Relaxed surfaces of Ba5Sb4 (Cmce)

Miller indices refer to the conventional cell with roughly a = 18.0 Å, b = 9.1 Å, c = 9.2 Å. A slab's termination, or an adsorbate's site, needn't be the most stable one. Unless it was free, the lattice is the bulk crystal's, which may come from another functional.

A (001) slab (20 Ba and 16 Sb atoms), relaxed in r2SCAN+rVV10:
36
Lattice="9.0549 0 0 -4.5274 8.8941 0 0 0 32.4711" pbc="T T F"
Ba 3.209 2.731 8.141
Ba -1.318 6.163 8.141
Sb 5.426 0 8.621
Ba 8.904 0 9.275
Sb 0.166 3.439 9.349
Sb 4.693 5.455 9.349
Sb 3.32 0 10.55
Ba 6.165 2.627 10.964
Ba 1.638 6.267 10.964
Ba 1.495 2.544 12.476
Ba -3.032 6.35 12.476
Sb 7.986 0 12.914
Ba 4.481 0 13.945
Sb 4.472 3.558 13.941
Sb -0.055 5.336 13.941
Sb 0.94 0 15.012
Ba 7.452 2.605 15.483
Ba 2.925 6.289 15.483
Ba 2.925 2.605 16.988
Ba -1.603 6.289 16.988
Sb 5.467 0 17.459
Ba 9.008 0 18.527
Sb -0.055 3.558 18.53
Sb 4.472 5.336 18.53
Sb 3.459 0 19.558
Ba 6.022 2.544 19.995
Ba 1.495 6.35 19.995
Ba 1.638 2.627 21.507
Ba -2.889 6.267 21.507
Sb 7.847 0 21.921
Sb 4.693 3.439 23.122
Sb 0.166 5.455 23.122
Ba 4.376 0 23.196
Sb 0.898 0 23.85
Ba -1.318 2.731 24.33
Ba 3.209 6.163 24.33

A (100) slab (20 Ba and 16 Sb atoms), relaxed in r2SCAN+rVV10:
36
Lattice="9.0549 0 0 0 9.1016 0 0 0 31.7647" pbc="T T F"
Sb 4.527 0 8.042
Sb 0 4.551 8.042
Ba 1.645 1.659 8.83
Ba 6.172 2.891 8.83
Ba 2.883 6.21 8.83
Ba 7.41 7.442 8.83
Sb 8.042 1.022 11.383
Sb 3.515 3.529 11.383
Sb 5.54 5.573 11.383
Sb 1.013 8.08 11.383
Ba 4.527 0 11.471
Ba 0 4.551 11.471
Ba 1.539 1.511 14.021
Ba 6.066 3.04 14.021
Ba 2.989 6.062 14.021
Ba 7.516 7.591 14.021
Sb 4.527 0 15.006
Sb 0 4.551 15.006
Sb 0 0 16.759
Sb 4.527 4.551 16.759
Ba 6.066 1.511 17.744
Ba 1.539 3.04 17.744
Ba 7.516 6.062 17.744
Ba 2.989 7.591 17.744
Ba 0 0 20.294
Ba 4.527 4.551 20.294
Sb 3.515 1.022 20.382
Sb 8.042 3.529 20.382
Sb 1.013 5.573 20.382
Sb 5.54 8.08 20.382
Ba 6.172 1.659 22.934
Ba 1.645 2.891 22.934
Ba 7.41 6.21 22.934
Ba 2.883 7.442 22.934
Sb 0 0 23.723
Sb 4.527 4.551 23.723

A (010) slab (30 Ba and 24 Sb atoms), relaxed in r2SCAN+rVV10:
54
Lattice="9.1016 0 0 0 17.7883 0 0 0 27.9286" pbc="T T F"
Ba 5.937 2.589 8.203
Ba 7.715 6.305 8.203
Ba 7.715 11.483 8.203
Ba 5.937 15.199 8.203
Sb 3.669 0 8.686
Sb 0.881 8.894 8.686
Ba 0.208 0 9.342
Ba 4.343 8.894 9.342
Sb 9.049 3.463 9.35
Sb 4.603 5.431 9.35
Sb 4.603 12.357 9.35
Sb 9.049 14.325 9.35
Sb 5.792 0 10.6
Sb 7.86 8.894 10.6
Ba 3.012 2.637 10.98
Ba 1.539 6.257 10.98
Ba 1.539 11.531 10.98
Ba 3.012 15.151 10.98
Ba 7.609 2.59 12.436
Ba 6.043 6.304 12.436
Ba 6.043 11.484 12.436
Ba 7.609 15.198 12.436
Sb 1.013 0 12.911
Sb 3.538 8.894 12.911
Ba 4.551 0 13.964
Sb 4.551 3.535 13.964
Sb 0 5.359 13.964
Ba 0 8.894 13.964
Sb 0 12.43 13.964
Sb 4.551 14.253 13.964
Sb 8.089 0 15.018
Sb 5.563 8.894 15.018
Ba 1.492 2.59 15.492
Ba 3.059 6.304 15.492
Ba 3.059 11.484 15.492
Ba 1.492 15.198 15.492
Ba 6.09 2.637 16.949
Ba 7.563 6.257 16.949
Ba 7.563 11.531 16.949
Ba 6.09 15.151 16.949
Sb 3.309 0 17.329
Sb 1.242 8.894 17.329
Ba 8.894 0 18.586
Sb 0.052 3.463 18.578
Sb 4.498 5.431 18.578
Ba 4.759 8.894 18.586
Sb 4.498 12.357 18.578
Sb 0.052 14.325 18.578
Sb 5.432 0 19.243
Sb 8.22 8.894 19.243
Ba 3.164 2.589 19.725
Ba 1.386 6.305 19.725
Ba 1.386 11.483 19.725
Ba 3.164 15.199 19.725

A (112) slab (60 Ba and 48 Sb atoms), relaxed in r2SCAN+rVV10 with the first 38 atoms held:
108
Lattice="18.6125 0 0 -1.8925 19.8704 0 0 0 27.6917" pbc="T T F"
Ba 7.686 6.922 11.864
Ba 6.74 16.857 11.864
Sb 16.218 1.369 12.31
Sb 15.272 11.305 12.31
Sb 10.746 8.81 12.505
Sb 9.8 18.746 12.505
Ba 12.554 2.451 12.625
Ba 11.607 12.386 12.625
Sb 9.376 3.918 12.652
Sb 8.429 13.853 12.652
Sb 0.468 7.336 13.058
Sb -0.479 17.271 13.058
Ba 16.607 4.9 13.272
Ba 3.835 8.182 13.261
Ba 15.66 14.835 13.272
Ba 2.889 18.117 13.261
Ba 2.157 4.332 13.846
Ba 14.092 7.968 13.783
Ba 1.211 14.267 13.846
Ba 13.146 17.903 13.783
Ba 8.834 0.696 13.908
Ba 7.888 10.631 13.908
Ba 0.479 0.482 14.431
Ba 6.32 3.764 14.42
Ba -0.467 10.417 14.431
Ba 5.374 13.699 14.42
Sb 3.846 1.328 14.634
Sb 2.9 11.263 14.634
Sb 13.551 4.746 15.04
Sb 12.605 14.681 15.04
Ba 10.373 6.213 15.067
Ba 9.427 16.148 15.067
Sb 11.234 9.788 15.187
Sb 10.288 19.723 15.187
Sb 6.708 7.294 15.381
Sb 5.762 17.229 15.381
Ba 15.24 1.742 15.828
Ba 14.294 11.677 15.828
Ba 0.706 11.662 7.656
Ba 5.146 7.614 8.642
Sb 7.571 16.6 8.648
Sb 4.2 4.25 8.735
Sb 8.772 6.873 8.687
Sb 1.74 8.855 8.666
Sb 3.021 13.962 8.723
Ba 4.15 17.39 8.874
Sb 12.543 2.299 9.075
Sb 11.581 12.279 9.094
Ba 15.634 3.524 9.356
Ba 14.624 13.398 9.37
Ba 9.964 0.044 9.462
Ba 8.985 10.11 9.574
Ba 7.476 3.575 9.694
Ba 12.973 9.281 9.817
Ba 6.426 13.413 9.764
Ba 1.369 5.717 9.979
Ba 0.149 15.328 10.032
Ba 12.131 19.329 9.957
Ba 11.45 5.398 10.215
Ba 10.439 15.372 10.172
Ba 16.241 19.044 10.464
Sb 14.884 6.529 10.585
Ba 17.398 8.845 10.587
Sb 14.023 16.451 10.56
Sb 0.834 18.406 10.654
Sb 6.912 0.12 10.991
Ba 2.729 11.236 11.041
Ba 3.792 1.72 11.069
Sb 5.917 10.073 11.101
Sb -0.9 12.351 11.183
Sb 0.023 2.592 11.293
Sb 4.632 5.201 11.411
Sb 3.618 14.852 11.396
Sb -0.318 3.462 16.281
Sb -1.197 13.682 16.296
Sb 4.291 6.072 16.398
Sb 3.321 16.183 16.508
Ba 0.522 6.944 16.623
Sb 15.117 18.461 16.591
Sb 16.015 8.543 16.701
Ba -0.308 17.298 16.651
Sb 1.588 10.128 17.038
Sb 8.042 2.135 17.107
Sb 7.011 12.083 17.132
Ba 3.636 19.689 17.105
Ba 4.793 9.49 17.227
Ba 11.477 3.265 17.477
Ba 10.595 13.162 17.52
Ba 2.946 2.946 17.713
Ba 8.903 9.205 17.735
Ba 2.273 13.206 17.66
Ba 14.608 15.121 17.928
Ba 8.061 19.253 17.875
Ba 15.451 5.088 17.998
Ba 12.049 18.424 18.117
Ba 12.963 8.619 18.23
Ba 7.293 5.139 18.336
Ba 6.41 15.136 18.322
Sb 10.383 6.364 18.617
Sb 9.453 16.255 18.597
Ba 16.884 11.144 18.817
Sb 14.154 1.791 19.005
Sb 0.114 4.413 18.957
Sb 13.463 11.934 19.044
Sb -0.599 14.572 18.969
Sb 0.681 19.679 19.026
Ba 17.781 1.049 19.05
Ba 1.715 16.872 20.036
